Relaxed surfaces of MnAu2Ag3 (C2/m)

Miller indices refer to the conventional cell with roughly a = 9.2 Å, b = 4.1 Å, c = 5.8 Å, beta = 108.4°. A slab's termination, or an adsorbate's site, needn't be the most stable one. Unless it was free, the lattice is the bulk crystal's, which may come from another functional.

A (11-2) slab (24 Ag, 16 Au and 8 Mn atoms), relaxed in r2SCAN:
48
Lattice="8.7781 0 0 -0.1236 9.8461 0 0 0 21.5917" pbc="T T F"
Ag 5.71 1.708 7.221
Ag 8.659 1.709 7.218
Au 4.192 4.168 7.234
Ag 7.176 4.179 7.211
Ag 5.648 6.631 7.221
Ag 8.597 6.632 7.218
Au 4.131 9.091 7.234
Ag 7.114 9.102 7.211
Mn 2.791 1.721 7.275
Au 1.323 4.226 7.277
Mn 2.73 6.644 7.275
Au 1.262 9.149 7.277
Au 1.41 2.429 9.597
Ag 4.372 2.463 9.609
Au 7.287 2.493 9.648
Ag 5.794 4.919 9.585
Mn 8.707 4.916 9.583
Au 1.348 7.352 9.597
Ag 4.31 7.387 9.609
Au 7.225 7.416 9.648
Ag 5.732 9.842 9.585
Mn 8.645 9.839 9.583
Ag 2.923 0.012 9.657
Ag 2.861 4.935 9.657
Au 7.391 0.72 11.944
Ag 2.977 3.202 11.934
Au 7.329 5.643 11.944
Ag 2.915 8.125 11.934
Ag 1.527 0.75 11.982
Au 4.489 0.784 11.995
Ag 0.043 3.217 12.007
Mn 5.909 3.22 12.009
Ag 1.465 5.673 11.982
Au 4.428 5.707 11.995
Ag -0.018 8.14 12.007
Mn 5.847 8.143 12.009
Mn 3.108 1.493 14.317
Au 4.514 3.911 14.315
Mn 3.046 6.416 14.317
Au 4.452 8.834 14.315
Ag 0.189 1.505 14.37
Ag 6.018 1.504 14.374
Au 1.645 3.968 14.357
Ag 7.44 3.958 14.381
Ag 0.127 6.428 14.37
Ag 5.956 6.427 14.374
Au 1.583 8.891 14.357
Ag 7.378 8.881 14.381

A (11-2) slab with H added as an adsorbate (24 Ag, 16 Au, 1 H and 8 Mn atoms, net moment 0.2 μB), relaxed in r2SCAN with the first 24 atoms held:
49
Lattice="8.7781 0 0 -0.1236 9.8461 0 0 0 21.5917" pbc="T T F"
Mn 2.791 1.721 6.025
Ag 5.71 1.708 5.971
Ag 8.659 1.709 5.968
Au 1.323 4.226 6.027
Au 4.192 4.168 5.984
Ag 7.176 4.179 5.961
Mn 2.73 6.644 6.025
Ag 5.648 6.631 5.971
Ag 8.597 6.632 5.968
Au 1.262 9.149 6.027
Au 4.131 9.091 5.984
Ag 7.114 9.102 5.961
Au 1.41 2.429 8.347
Ag 5.794 4.919 8.335
Mn 8.707 4.916 8.333
Au 1.348 7.352 8.347
Ag 5.732 9.842 8.335
Mn 8.645 9.839 8.333
Ag 2.923 0.012 8.407
Ag 4.372 2.463 8.359
Au 7.287 2.493 8.398
Ag 2.861 4.935 8.407
Ag 4.31 7.387 8.359
Au 7.225 7.416 8.398
Ag 1.535 0.745 10.744
Au 7.401 0.701 10.691
Au 4.493 0.777 10.737
Ag 2.982 3.197 10.685
Au 7.336 5.632 10.694
Ag 1.47 5.662 10.733
Au 4.428 5.708 10.739
Ag 2.896 8.13 10.719
Ag 0.047 3.19 10.782
Mn 5.917 3.209 10.764
Ag -0.011 8.132 10.757
Mn 5.859 8.137 10.767
Mn 3.147 1.5 13.067
Ag 6.016 1.504 13.116
Au 4.526 3.918 13.059
Ag 7.449 3.949 13.132
Au 1.657 3.951 13.111
Ag 0.141 6.402 13.106
Mn 3.067 6.401 13.076
Ag 5.966 6.415 13.113
Au 4.465 8.828 13.07
Ag 0.197 1.509 13.17
Au 1.653 8.854 13.217
Ag 7.349 8.87 13.163
H 0.281 9.572 14.055

A (11-2) slab with H added as an adsorbate (24 Ag, 16 Au, 1 H and 8 Mn atoms, net moment 0.1 μB), relaxed in r2SCAN with the first 24 atoms held:
49
Lattice="8.7781 0 0 -0.1236 9.8461 0 0 0 21.5917" pbc="T T F"
Mn 2.791 1.721 6.025
Ag 5.71 1.708 5.971
Ag 8.659 1.709 5.968
Au 1.323 4.226 6.027
Au 4.192 4.168 5.984
Ag 7.176 4.179 5.961
Mn 2.73 6.644 6.025
Ag 5.648 6.631 5.971
Ag 8.597 6.632 5.968
Au 1.262 9.149 6.027
Au 4.131 9.091 5.984
Ag 7.114 9.102 5.961
Au 1.41 2.429 8.347
Ag 5.794 4.919 8.335
Mn 8.707 4.916 8.333
Au 1.348 7.352 8.347
Ag 5.732 9.842 8.335
Mn 8.645 9.839 8.333
Ag 2.923 0.012 8.407
Ag 4.372 2.463 8.359
Au 7.287 2.493 8.398
Ag 2.861 4.935 8.407
Ag 4.31 7.387 8.359
Au 7.225 7.416 8.398
Au 7.388 0.706 10.696
Au 4.489 0.774 10.745
Ag 2.976 3.187 10.68
Au 7.344 5.636 10.708
Ag 1.467 5.659 10.733
Au 4.422 5.693 10.745
Ag 2.909 8.111 10.69
Ag 1.53 0.717 10.767
Ag 0.046 3.2 10.758
Mn 5.911 3.215 10.766
Ag -0.014 8.125 10.755
Mn 5.855 8.118 10.752
Au 4.482 8.822 13.036
Ag 0.18 1.483 13.136
Mn 3.112 1.483 13.081
Ag 6.011 1.501 13.125
Au 1.646 3.922 13.109
Au 4.506 3.901 13.072
Ag 7.444 3.934 13.131
Ag 0.1 6.391 13.142
Mn 3.063 6.383 13.075
Ag 5.957 6.401 13.122
Ag 7.363 8.874 13.114
Au 1.604 8.946 13.184
H 1.633 7.299 13.987

A (11-2) slab with H added as an adsorbate (24 Ag, 16 Au, 1 H and 8 Mn atoms), relaxed in r2SCAN with the first 24 atoms held:
49
Lattice="8.7781 0 0 -0.1236 9.8461 0 0 0 21.5917" pbc="T T F"
Mn 2.791 1.721 6.025
Ag 5.71 1.708 5.971
Ag 8.659 1.709 5.968
Au 1.323 4.226 6.027
Au 4.192 4.168 5.984
Ag 7.176 4.179 5.961
Mn 2.73 6.644 6.025
Ag 5.648 6.631 5.971
Ag 8.597 6.632 5.968
Au 1.262 9.149 6.027
Au 4.131 9.091 5.984
Ag 7.114 9.102 5.961
Au 1.41 2.429 8.347
Ag 5.794 4.919 8.335
Mn 8.707 4.916 8.333
Au 1.348 7.352 8.347
Ag 5.732 9.842 8.335
Mn 8.645 9.839 8.333
Ag 2.923 0.012 8.407
Ag 4.372 2.463 8.359
Au 7.287 2.493 8.398
Ag 2.861 4.935 8.407
Ag 4.31 7.387 8.359
Au 7.225 7.416 8.398
Ag 1.532 0.735 10.733
Au 7.403 0.69 10.686
Au 4.49 0.77 10.744
Ag 2.977 3.198 10.671
Au 7.332 5.616 10.663
Ag 2.922 8.107 10.674
Ag 0.037 3.206 10.789
Mn 5.924 3.2 10.77
Ag 1.458 5.664 10.77
Au 4.462 5.699 10.773
Ag -0.012 8.1 10.787
Mn 5.857 8.117 10.773
Au 4.518 3.877 13.049
Au 4.483 8.814 13.047
Ag 0.216 1.499 13.128
Mn 3.131 1.465 13.076
Ag 6.045 1.497 13.107
Au 1.69 3.934 13.116
Mn 3.071 6.41 13.064
Au 1.604 8.874 13.096
Ag 7.406 8.895 13.132
Ag 7.467 3.951 13.211
Ag 0.178 6.41 13.244
Ag 5.983 6.418 13.217
H 7.454 5.64 14.154

A (11-2) slab with CO added as an adsorbate (24 Ag, 16 Au, 1 C, 8 Mn and 1 O atoms, net moment 0.6 μB), relaxed in r2SCAN with the first 24 atoms held:
50
Lattice="8.7781 0 0 -0.1236 9.8461 0 0 0 21.5917" pbc="T T F"
Mn 2.791 1.721 6.025
Ag 5.71 1.708 5.971
Ag 8.659 1.709 5.968
Au 1.323 4.226 6.027
Au 4.192 4.168 5.984
Ag 7.176 4.179 5.961
Mn 2.73 6.644 6.025
Ag 5.648 6.631 5.971
Ag 8.597 6.632 5.968
Au 1.262 9.149 6.027
Au 4.131 9.091 5.984
Ag 7.114 9.102 5.961
Au 1.41 2.429 8.347
Ag 5.794 4.919 8.335
Mn 8.707 4.916 8.333
Au 1.348 7.352 8.347
Ag 5.732 9.842 8.335
Mn 8.645 9.839 8.333
Ag 2.923 0.012 8.407
Ag 4.372 2.463 8.359
Au 7.287 2.493 8.398
Ag 2.861 4.935 8.407
Ag 4.31 7.387 8.359
Au 7.225 7.416 8.398
Ag 1.534 0.745 10.733
Au 7.396 0.707 10.697
Au 4.495 0.777 10.742
Ag 2.984 3.199 10.693
Au 7.337 5.636 10.695
Ag 2.922 8.11 10.701
Ag 0.048 3.21 10.757
Mn 5.918 3.217 10.759
Ag 1.48 5.668 10.752
Au 4.432 5.697 10.758
Ag -0.007 8.129 10.762
Mn 5.857 8.126 10.769
Ag 0.207 1.49 13.126
Mn 3.125 1.474 13.074
Ag 6.039 1.488 13.124
Au 1.65 3.935 13.113
Au 4.549 3.885 13.06
Ag 7.465 3.949 13.134
Ag 0.151 6.418 13.132
Mn 3.087 6.397 13.059
Ag 5.981 6.417 13.129
Au 4.474 8.841 13.057
Au 1.595 8.887 13.111
Ag 7.403 8.869 13.131
C 3.191 6.135 15.072
O 3.221 6.017 16.203
